Relaxed point defects in Se4W2SGe (P3m1)

Each is one defect in a periodic cell, named by the atoms that it adds and removes. Nearby atoms may have rearranged, and its site needn't be the most stable one. Unless it was free, the lattice is the bulk crystal's, which may come from another functional.

W in place of one Se atom (Ge9S9Se35W19, charge +1, atomic moments summing to 0.9 μB), loosely relaxed in r2SCAN+rVV10:
72
Lattice="9.9778 0 0 4.9889 8.641 0 0 0 17.7652" pbc="T T T"
W 3.365 1.956 1.63
W 6.693 1.957 1.64
W 10.015 1.957 1.638
W 5.027 4.838 1.626
W 8.353 4.838 1.627
W 11.678 4.839 1.629
W 6.69 7.718 1.628
W 10.018 7.72 1.629
W 13.343 7.72 1.641
Se 1.707 0.999 3.284
Se 5.029 1 3.286
Se 8.356 1.001 3.293
Se 3.367 3.881 3.279
Se 6.694 3.886 3.282
Se 10.018 3.885 3.283
Se 5.035 6.759 3.283
Se 8.358 6.762 3.279
Se 11.68 6.76 3.285
Se 9.854 1.806 6.584
Se 4.865 4.69 6.641
Se 3.184 1.817 6.692
Se 6.496 1.832 6.66
Se 8.19 4.688 6.691
Se 11.519 4.668 6.691
Se 13.184 7.531 6.66
Se 6.532 7.571 6.691
Se 9.842 7.558 6.68
W 4.862 0.845 8.317
W 8.255 0.885 8.283
W 3.232 3.745 8.329
W 6.504 3.755 8.317
W 4.878 6.578 8.317
W 11.514 6.609 8.322
W 1.451 0.886 8.354
W 9.845 3.642 8.352
W 8.202 6.615 8.352
Se 6.534 1.832 9.946
Se 13.213 7.569 9.95
Se 3.182 1.82 9.974
Se 8.192 4.637 10.004
Se 4.866 4.69 9.996
Se 11.52 4.659 9.98
Se 6.485 7.592 10
Se 9.861 7.572 9.993
W 9.693 1.729 10.128
S 8.6 1.152 12.627
S 1.81 1.03 13.086
S 5.124 1.062 13.084
S 6.719 4.002 13.142
S 10.094 3.985 13.139
S 5.135 6.73 13.139
S 11.773 6.815 13.071
S 3.415 3.913 13.187
S 8.441 6.814 13.177
Ge 6.941 1.954 14.261
Ge 13.448 7.954 14.251
Ge 10.057 1.975 14.375
Ge 3.451 1.972 14.526
Ge 11.751 4.937 14.545
Ge 6.756 7.775 14.533
Ge 10.139 7.792 14.508
Ge 5.057 4.863 14.608
Ge 8.414 4.891 14.558
Se 1.702 1.005 17.748
Se 5.042 1.007 17.747
Se 3.367 3.881 17.746
Se 6.696 3.874 17.744
Se 10.022 3.878 17.746
Se 5.027 6.769 17.744
Se 8.361 6.766 17.744
Se 11.693 6.77 17.748
Se 8.358 1.002 17.754

W in place of one Se atom (Ge9S9Se35W19, charge -1, atomic moments summing to 0.9 μB), loosely relaxed in r2SCAN+rVV10:
72
Lattice="9.9778 0 0 4.9889 8.641 0 0 0 17.7652" pbc="T T T"
Se 1.672 0.989 0.062
Se 5.003 0.978 0.074
Se 8.33 0.992 0.063
Se 3.336 3.878 0.064
Se 6.666 3.876 0.064
Se 9.99 3.87 0.055
Se 5.003 6.767 0.069
Se 8.326 6.761 0.068
Se 11.658 6.763 0.068
W 3.332 1.945 1.714
W 6.661 1.946 1.717
W 9.986 1.947 1.717
W 4.998 4.832 1.713
W 8.325 4.828 1.713
W 11.647 4.831 1.713
W 6.66 7.71 1.726
W 9.989 7.703 1.727
W 13.315 7.711 1.726
Se 1.676 0.993 3.371
Se 5 0.991 3.372
Se 8.328 0.993 3.373
Se 3.337 3.87 3.363
Se 6.665 3.872 3.366
Se 9.992 3.871 3.366
Se 5.002 6.748 3.375
Se 8.327 6.746 3.374
Se 11.658 6.746 3.376
Se 3.289 1.673 6.641
Se 6.653 1.681 6.629
Se 9.972 1.66 6.638
Se 4.969 4.554 6.616
Se 9.968 7.376 6.624
Se 8.31 4.52 6.673
Se 11.62 4.522 6.684
Se 6.64 7.414 6.662
Se 13.304 7.433 6.674
W 4.988 0.678 8.226
W 1.604 0.716 8.341
W 8.364 0.776 8.341
W 3.345 3.6 8.293
W 6.604 3.598 8.285
W 4.992 6.436 8.299
W 8.318 6.455 8.303
W 11.634 6.465 8.299
W 9.96 3.496 8.368
Se 3.376 1.646 9.891
Se 6.584 1.67 9.896
Se 9.972 7.429 9.939
Se 13.327 7.44 9.939
Se 4.971 4.543 9.97
Se 8.274 4.493 9.977
Se 11.65 4.518 9.976
Se 6.623 7.416 9.957
W 9.974 1.652 10.271
S 1.566 1.407 12.259
S 8.414 1.394 12.3
S 8.304 6.924 13.021
S 4.997 7.014 12.953
S 11.705 6.992 13.017
S 9.927 4.352 13.08
S 4.919 1.163 13.19
S 6.564 4.047 13.217
S 3.336 4.004 13.344
Ge 10.019 2.128 13.875
Ge 6.65 8.347 13.996
Ge 13.341 8.353 14.053
Ge 9.994 7.826 14.412
Ge 8.216 5.081 14.524
Ge 11.639 5.16 14.537
Ge 4.987 5.169 14.557
Ge 6.337 2.244 14.755
Ge 3.691 2.241 14.904

W in place of one Se atom (Ge9S9Se35W19, charge -3, atomic moments summing to 0.9 μB), loosely relaxed in r2SCAN+rVV10:
72
Lattice="9.9778 0 0 4.9889 8.641 0 0 0 17.7652" pbc="T T T"
Se 1.658 1.005 0.048
Se 8.321 1.016 0.049
Se 6.665 3.899 0.048
Se 9.995 3.897 0.041
Se 5.001 6.785 0.045
Se 11.673 6.795 0.027
Se 4.989 0.997 0.07
Se 3.33 3.904 0.051
Se 8.324 6.792 0.058
W 3.307 1.972 1.699
W 6.659 1.967 1.702
W 9.969 1.971 1.704
W 4.994 4.86 1.697
W 8.335 4.859 1.694
W 11.654 4.89 1.694
W 6.639 7.723 1.713
W 10.021 7.705 1.71
W 13.315 7.727 1.708
Se 4.989 1.012 3.348
Se 3.331 3.896 3.346
Se 6.669 3.896 3.348
Se 9.999 3.902 3.345
Se 1.665 1.011 3.355
Se 8.32 1.012 3.357
Se 4.998 6.764 3.364
Se 8.331 6.774 3.351
Se 11.673 6.775 3.377
Se 6.702 1.709 6.569
Se 10.053 1.657 6.579
Se 5.021 4.536 6.598
Se 6.746 7.434 6.647
Se 10.072 7.39 6.621
Se 13.373 7.353 6.591
Se 3.376 1.635 6.665
Se 8.434 4.527 6.675
Se 11.648 4.494 6.735
W 5.122 0.655 8.244
W 8.428 0.709 8.169
W 6.708 3.652 8.249
W 1.637 0.711 8.311
W 3.426 3.58 8.299
W 5.094 6.446 8.261
W 8.424 6.466 8.297
W 11.716 6.501 8.304
W 9.961 3.408 8.399
Se 3.429 1.618 9.874
Se 6.801 1.733 9.895
Se 11.688 4.487 9.947
Se 5.055 4.555 9.945
Se 6.714 7.438 9.918
Se 8.357 4.497 9.973
Se 10.072 7.432 9.961
Se 13.51 7.518 9.956
W 9.421 1.346 10.469
S 1.341 1.375 12.03
S 8.278 1.385 12.661
S 8.253 6.85 13.004
S 4.933 6.983 12.967
S 9.85 4.322 13.118
S 11.646 7.032 13.068
S 4.764 1.157 13.225
S 3.241 4.03 13.334
S 6.484 3.99 13.32
Ge 10.166 2.11 13.934
Ge 6.606 8.333 13.895
Ge 13.306 8.243 14.234
Ge 9.894 7.816 14.432
Ge 11.552 5.176 14.548
Ge 8.155 5.067 14.57
Ge 4.89 5.203 14.581
Ge 6.114 2.227 14.874
Ge 3.489 2.273 14.904

W in place of one Ge atom (Ge8S9Se36W19, charge +2), loosely relaxed in r2SCAN+rVV10:
72
Lattice="9.9778 0 0 4.9889 8.641 0 0 0 17.7652" pbc="T T T"
W 9.981 1.948 1.329
W 3.32 1.963 1.421
W 6.671 1.97 1.422
W 4.99 4.823 1.449
W 8.301 4.822 1.445
W 11.657 4.816 1.43
W 13.341 7.7 1.435
W 6.635 7.689 1.452
W 9.986 7.709 1.473
Se 1.634 1.011 3.04
Se 8.365 1.014 3.038
Se 9.986 3.831 3.043
Se 5 1.016 3.097
Se 3.325 3.861 3.105
Se 6.663 3.863 3.11
Se 4.994 6.746 3.12
Se 8.318 6.746 3.123
Se 11.668 6.742 3.106
Se 3.315 1.899 6.656
Se 6.644 1.899 6.657
Se 9.968 1.899 6.656
Se 4.979 4.78 6.657
Se 8.305 4.78 6.656
Se 11.63 4.78 6.656
Se 6.641 7.661 6.657
Se 9.969 7.662 6.656
Se 13.294 7.662 6.659
W 1.656 0.946 8.312
W 4.984 0.947 8.311
W 8.314 0.947 8.315
W 3.322 3.825 8.311
W 6.648 3.824 8.311
W 9.973 3.822 8.311
W 4.984 6.705 8.312
W 8.312 6.706 8.31
W 11.638 6.705 8.312
Se 3.312 1.899 9.96
Se 6.643 1.899 9.962
Se 9.967 1.9 9.97
Se 4.978 4.777 9.96
Se 8.306 4.778 9.958
Se 11.628 4.775 9.958
Se 6.641 7.661 9.958
Se 9.968 7.662 9.956
Se 13.295 7.661 9.962
S 8.357 6.734 12.979
S 11.628 6.675 13.099
S 4.99 6.753 13.137
S 4.959 0.994 13.196
S 3.237 3.777 13.192
S 6.735 3.776 13.165
S 1.446 1.02 13.925
S 9.961 3.585 13.882
S 8.465 0.996 13.969
Ge 9.966 7.643 14.422
Ge 4.999 4.77 14.454
Ge 8.16 4.989 14.623
Ge 6.721 7.415 14.594
Ge 3.407 1.963 14.718
Ge 6.538 2.003 14.719
Ge 11.748 4.899 14.689
Ge 13.307 7.436 14.665
W 9.998 1.985 15.608
Se 8.303 0.965 17.437
Se 1.709 0.935 17.452
Se 9.971 3.945 17.462
Se 5.001 0.987 17.579
Se 3.343 3.878 17.553
Se 6.653 3.888 17.554
Se 5.008 6.734 17.555
Se 8.331 6.762 17.592
Se 11.651 6.76 17.585

W in place of one Ge atom (Ge8S9Se36W19, charge +1, atomic moments summing to 2.6 μB), loosely relaxed in r2SCAN+rVV10:
72
Lattice="9.9778 0 0 4.9889 8.641 0 0 0 17.7652" pbc="T T T"
W 3.318 1.932 1.535
W 6.651 1.935 1.535
W 4.984 4.799 1.55
W 8.304 4.788 1.54
W 11.645 4.79 1.536
W 6.634 7.679 1.54
W 13.315 7.675 1.536
W 9.977 1.922 1.559
W 9.977 7.683 1.561
Se 1.667 0.964 3.192
Se 4.99 0.978 3.199
Se 8.312 0.962 3.189
Se 3.321 3.841 3.205
Se 6.655 3.843 3.208
Se 9.98 3.846 3.193
Se 4.99 6.726 3.208
Se 8.306 6.719 3.2
Se 11.654 6.717 3.2
Se 3.319 1.908 6.58
Se 6.645 1.908 6.58
Se 9.97 1.906 6.575
Se 4.982 4.786 6.583
Se 8.307 4.788 6.58
Se 11.634 4.787 6.58
Se 6.645 7.666 6.58
Se 9.972 7.668 6.58
Se 13.298 7.667 6.58
W 1.658 0.953 8.228
W 4.987 0.953 8.232
W 8.314 0.952 8.229
W 3.322 3.831 8.234
W 6.651 3.832 8.234
W 9.976 3.829 8.228
W 4.987 6.713 8.233
W 8.314 6.713 8.232
W 11.64 6.712 8.232
Se 3.313 1.905 9.884
Se 6.649 1.905 9.885
Se 9.97 1.906 9.887
Se 4.981 4.787 9.887
Se 8.313 4.785 9.883
Se 11.628 4.783 9.884
Se 6.645 7.672 9.883
Se 9.972 7.669 9.882
Se 13.297 7.671 9.884
S 8.36 6.753 13.044
S 4.972 1 13.137
S 3.29 3.829 13.146
S 6.729 3.829 13.115
S 11.648 6.699 13.117
S 5.008 6.811 13.123
S 8.389 1.009 13.716
S 1.516 1.072 13.754
S 9.993 3.644 13.758
Ge 5.016 4.823 14.424
Ge 9.991 7.694 14.449
Ge 6.508 2.049 14.646
Ge 8.195 4.953 14.609
Ge 6.717 7.507 14.612
Ge 13.319 7.495 14.64
Ge 3.453 2.018 14.677
Ge 11.773 4.884 14.668
W 9.922 1.88 15.396
Se 1.636 0.974 17.613
Se 8.341 0.978 17.622
Se 9.975 3.815 17.611
Se 4.988 0.959 17.669
Se 3.337 3.851 17.658
Se 6.645 3.856 17.656
Se 4.995 6.712 17.655
Se 8.322 6.728 17.671
Se 11.635 6.725 17.67

Ge in place of one S atom (Ge10S8Se36W18, charge -2), loosely relaxed in r2SCAN+rVV10:
72
Lattice="9.9778 0 0 4.9889 8.641 0 0 0 17.7652" pbc="T T T"
W 3.329 1.921 1.647
W 6.653 1.918 1.645
W 9.975 1.921 1.646
W 4.988 4.802 1.646
W 8.318 4.802 1.646
W 6.651 7.676 1.646
W 11.643 4.799 1.655
W 9.978 7.682 1.656
W 13.304 7.681 1.658
Se 1.666 0.962 3.295
Se 4.995 0.967 3.302
Se 8.319 0.966 3.302
Se 3.335 3.843 3.301
Se 6.657 3.845 3.294
Se 9.98 3.842 3.3
Se 4.995 6.723 3.302
Se 8.317 6.724 3.3
Se 11.644 6.723 3.306
Se 3.309 1.907 6.611
Se 6.639 1.909 6.61
Se 9.969 1.908 6.61
Se 4.974 4.79 6.61
Se 8.309 4.793 6.615
Se 11.629 4.785 6.611
Se 6.64 7.673 6.609
Se 9.963 7.673 6.611
Se 13.293 7.672 6.611
W 1.653 0.951 8.266
W 4.978 0.956 8.263
W 8.31 0.958 8.263
W 3.318 3.83 8.264
W 6.644 3.834 8.258
W 9.975 3.828 8.266
W 4.986 6.715 8.263
W 8.304 6.721 8.265
W 11.63 6.711 8.255
Se 3.306 1.905 9.934
Se 6.639 1.914 9.919
Se 9.973 1.904 9.932
Se 4.98 4.787 9.92
Se 8.301 4.789 9.919
Se 11.63 4.79 9.922
Se 6.639 7.679 9.932
Se 9.968 7.672 9.921
Se 13.289 7.669 9.915
S 4.997 0.973 13.04
S 8.29 0.997 12.985
S 3.332 3.843 13.048
S 9.999 3.835 13.047
S 5.008 6.69 12.991
S 8.317 6.741 13.033
S 11.642 6.72 13.102
Ge 1.666 0.97 13.264
S 6.661 3.853 13.255
Ge 13.381 7.731 14.345
Ge 11.654 4.748 14.408
Ge 9.934 7.723 14.397
Ge 6.683 1.842 14.495
Ge 9.82 2.03 14.533
Ge 4.933 4.876 14.502
Ge 8.395 4.862 14.513
Ge 6.667 7.497 14.521
Ge 3.477 2.016 14.58
Se 1.667 0.963 17.75
Se 6.658 3.845 17.745
Se 4.992 0.962 17.753
Se 8.319 0.959 17.754
Se 3.329 3.843 17.753
Se 9.986 3.845 17.754
Se 4.989 6.726 17.754
Se 8.323 6.728 17.755
Se 11.644 6.724 17.757

Ge in place of one S atom (Ge10S8Se36W18, charge -1, atomic moments summing to 0.5 μB), relaxed in r2SCAN+rVV10:
72
Lattice="9.9778 0 0 4.9889 8.641 0 0 0 17.7652" pbc="T T T"
Se 1.664 0.959 0.009
Se 4.989 0.956 0.012
Se 8.314 0.951 0.014
Se 3.323 3.839 0.01
Se 9.986 3.839 0.007
Se 4.981 6.724 0.013
Se 8.32 6.727 0.008
Se 11.643 6.722 0.006
W 3.322 1.914 1.666
W 6.648 1.918 1.661
W 9.974 1.914 1.664
W 4.987 4.795 1.659
W 8.31 4.795 1.654
W 11.638 4.798 1.666
W 6.647 7.677 1.664
W 9.977 7.676 1.668
W 13.297 7.675 1.673
Se 1.662 0.958 3.319
Se 4.991 0.961 3.319
Se 8.314 0.963 3.32
Se 3.329 3.84 3.317
Se 6.655 3.842 3.31
Se 9.975 3.84 3.313
Se 4.992 6.716 3.319
Se 8.314 6.716 3.314
Se 11.639 6.718 3.325
Se 3.32 1.914 6.594
Se 6.643 1.912 6.598
Se 9.967 1.914 6.593
Se 4.98 4.794 6.598
Se 8.307 4.794 6.597
Se 11.633 4.793 6.597
Se 6.643 7.67 6.594
Se 9.969 7.674 6.598
Se 13.296 7.674 6.599
W 1.659 0.957 8.238
W 3.321 3.836 8.25
W 6.648 3.838 8.247
W 9.974 3.836 8.249
W 8.31 6.719 8.249
W 11.636 6.717 8.247
W 4.983 0.958 8.25
W 8.313 0.959 8.25
W 4.987 6.718 8.25
Se 3.309 1.909 9.903
Se 6.643 1.917 9.903
Se 9.978 1.911 9.903
Se 4.982 4.791 9.904
Se 8.306 4.792 9.905
Se 11.632 4.793 9.903
Se 6.645 7.681 9.904
Se 9.969 7.673 9.903
Se 13.296 7.674 9.903
S 4.956 0.957 12.885
S 8.35 0.987 12.893
S 3.293 3.822 12.932
S 5.025 6.746 12.923
S 11.639 6.717 13.031
S 8.304 6.788 13.036
S 10.033 3.796 13.053
S 6.675 3.869 13.189
Ge 1.647 0.955 14.013
Ge 13.366 7.735 14.284
Ge 9.964 7.769 14.344
Ge 6.67 1.833 14.382
Ge 11.69 4.761 14.375
Ge 4.923 4.877 14.409
Ge 8.395 4.862 14.483
Ge 3.725 2.14 14.559
Ge 9.569 2.125 14.625
Ge 6.638 7.232 14.624
Se 6.651 3.839 17.758

Ge in place of one Se atom (Ge10S9Se35W18, charge -1, atomic moments summing to 0.7 μB), loosely relaxed in r2SCAN+rVV10:
72
Lattice="9.9778 0 0 4.9889 8.641 0 0 0 17.7652" pbc="T T T"
W 3.339 1.929 1.577
W 6.655 1.915 1.607
W 9.968 1.937 1.58
W 4.986 4.806 1.607
W 8.324 4.806 1.609
W 11.648 4.813 1.598
W 6.66 7.664 1.581
W 9.992 7.683 1.598
W 13.302 7.681 1.596
Se 1.671 0.967 3.205
Se 4.998 0.959 3.253
Se 8.323 0.961 3.251
Se 6.661 3.848 3.254
Se 3.327 3.853 3.253
Se 9.996 3.856 3.253
Se 4.991 6.731 3.251
Se 8.335 6.731 3.253
Se 11.653 6.731 3.256
Se 3.321 1.915 6.594
Se 6.648 1.915 6.596
Se 9.974 1.915 6.595
Se 4.985 4.795 6.596
Se 8.31 4.795 6.596
Se 11.637 4.796 6.596
Se 6.648 7.676 6.595
Se 9.974 7.675 6.596
Se 13.299 7.676 6.596
W 1.663 0.959 8.249
W 4.988 0.96 8.249
W 8.315 0.96 8.25
W 3.326 3.838 8.249
W 9.979 3.839 8.249
W 4.99 6.72 8.25
W 8.315 6.72 8.25
W 6.652 3.839 8.252
W 11.641 6.72 8.252
Se 3.32 1.914 9.905
Se 6.646 1.913 9.905
Se 9.974 1.914 9.904
Se 4.982 4.795 9.905
Se 8.312 4.795 9.904
Se 11.637 4.792 9.903
Se 6.647 7.676 9.905
Se 9.971 7.677 9.903
Se 13.301 7.677 9.903
S 6.652 3.837 13.139
S 11.643 6.717 13.086
S 4.96 0.972 13.232
S 8.324 0.959 13.21
S 3.323 3.803 13.237
S 9.989 3.814 13.205
S 4.993 6.722 13.203
S 8.306 6.734 13.188
S 1.656 0.954 13.29
Ge 8.303 4.795 14.549
Ge 10.016 7.645 14.543
Ge 13.269 7.655 14.544
Ge 6.652 1.945 14.576
Ge 5.013 4.785 14.576
Ge 11.634 4.851 14.552
Ge 3.31 1.906 14.698
Ge 9.969 1.919 14.667
Ge 6.654 7.661 14.651
Ge 1.671 0.966 17.707
Se 5.002 0.965 17.704
Se 8.324 0.966 17.707
Se 6.663 3.849 17.73
Se 3.335 3.855 17.704
Se 9.988 3.859 17.71
Se 4.996 6.729 17.708
Se 8.334 6.725 17.711
Se 11.65 6.729 17.714

Ge in place of one W atom (Ge10S9Se36W17, charge -2), relaxed in r2SCAN+rVV10:
72
Lattice="9.9778 0 0 4.9889 8.641 0 0 0 17.7652" pbc="T T T"
Se 1.712 0.913 0.019
Se 8.29 0.942 0.04
Se 9.965 3.911 0.016
W 3.432 1.877 1.613
W 6.545 1.905 1.615
W 4.983 4.793 1.613
W 8.302 4.89 1.617
W 11.651 4.91 1.614
W 6.718 7.619 1.617
W 13.243 7.597 1.616
W 9.995 7.698 1.615
Ge 10.039 1.966 1.677
Se 1.737 0.903 3.241
Se 8.268 0.93 3.217
Se 3.307 3.832 3.246
Se 9.969 3.939 3.246
Se 5.003 0.947 3.332
Se 6.658 3.852 3.251
Se 5 6.714 3.252
Se 8.352 6.745 3.294
Se 11.632 6.746 3.323
Se 3.322 1.916 6.558
Se 6.65 1.916 6.558
Se 9.974 1.917 6.56
Se 4.985 4.796 6.557
Se 8.311 4.797 6.56
Se 11.637 4.797 6.559
Se 6.648 7.678 6.56
Se 9.975 7.678 6.562
Se 13.301 7.68 6.558
W 1.665 0.96 8.218
W 4.99 0.962 8.217
W 8.315 0.961 8.219
W 3.326 3.841 8.217
W 6.652 3.84 8.217
W 9.979 3.843 8.218
W 4.989 6.721 8.217
W 8.315 6.721 8.218
W 11.643 6.721 8.217
Se 3.323 1.917 9.874
Se 6.647 1.916 9.875
Se 9.975 1.917 9.873
Se 4.984 4.796 9.873
Se 8.309 4.797 9.874
Se 11.638 4.797 9.874
Se 6.647 7.676 9.874
Se 9.975 7.678 9.873
Se 13.3 7.677 9.874
S 1.665 0.95 13.163
S 4.99 0.964 13.227
S 8.311 0.956 13.166
S 3.322 3.836 13.218
S 6.639 3.841 13.214
S 9.972 3.849 13.164
S 4.984 6.704 13.212
S 8.309 6.719 13.189
S 11.644 6.721 13.221
Ge 3.304 1.91 14.611
Ge 6.675 1.916 14.613
Ge 9.977 1.92 14.552
Ge 4.981 4.794 14.637
Ge 8.321 4.797 14.59
Ge 11.623 4.79 14.607
Ge 6.649 7.689 14.59
Ge 9.967 7.673 14.605
Ge 13.312 7.701 14.608
Se 5.004 0.951 17.657
Se 3.305 3.831 17.743
Se 6.663 3.851 17.743
Se 5.001 6.718 17.742
Se 8.349 6.743 17.704
Se 11.635 6.744 17.669

Ge in place of one W atom (Ge10S9Se36W17, charge -1, atomic moments summing to 0.9 μB), loosely relaxed in r2SCAN+rVV10:
72
Lattice="9.9778 0 0 4.9889 8.641 0 0 0 17.7652" pbc="T T T"
Se 1.715 0.908 0.035
Se 8.271 0.933 0.045
Se 9.958 3.902 0.039
Se 5.002 6.74 0.003
W 3.412 1.92 1.637
W 6.543 1.902 1.631
W 4.994 4.805 1.633
W 8.299 4.909 1.638
W 11.676 4.879 1.637
W 6.752 7.612 1.637
W 13.22 7.597 1.631
W 9.981 7.68 1.635
Ge 10.056 1.966 1.697
Se 8.254 0.924 3.24
Se 1.74 0.896 3.271
Se 4.988 0.946 3.332
Se 3.33 3.848 3.283
Se 6.665 3.846 3.27
Se 9.96 3.931 3.267
Se 4.998 6.739 3.264
Se 8.358 6.743 3.338
Se 11.623 6.729 3.336
Se 3.321 1.917 6.569
Se 6.649 1.916 6.568
Se 9.973 1.917 6.568
Se 4.985 4.797 6.568
Se 8.311 4.797 6.57
Se 11.636 4.797 6.569
Se 6.647 7.678 6.57
Se 9.975 7.678 6.573
Se 13.3 7.679 6.568
W 1.664 0.961 8.224
W 4.99 0.962 8.224
W 8.315 0.961 8.224
W 3.326 3.841 8.223
W 6.652 3.841 8.224
W 9.978 3.842 8.224
W 4.989 6.721 8.224
W 8.315 6.721 8.224
W 11.642 6.721 8.224
Se 3.322 1.917 9.878
Se 6.647 1.916 9.879
Se 9.973 1.916 9.878
Se 4.984 4.796 9.878
Se 8.309 4.797 9.878
Se 11.637 4.797 9.878
Se 6.647 7.677 9.878
Se 9.974 7.677 9.878
Se 13.299 7.677 9.879
S 1.662 0.956 13.14
S 9.974 3.841 13.139
S 8.311 6.718 13.147
S 4.988 0.965 13.174
S 8.308 0.955 13.157
S 3.329 3.841 13.17
S 6.647 3.839 13.179
S 4.987 6.714 13.177
S 11.644 6.718 13.17
Ge 9.979 1.921 14.536
Ge 8.324 4.802 14.548
Ge 6.658 7.687 14.548
Ge 9.972 7.675 14.545
Ge 3.309 1.916 14.555
Ge 6.659 1.913 14.571
Ge 4.988 4.799 14.579
Ge 11.63 4.789 14.552
Ge 13.302 7.689 14.569
Se 4.982 0.947 17.699
Se 8.356 6.74 17.701
Se 11.62 6.723 17.696
Se 3.325 3.845 17.753
Se 6.669 3.848 17.763
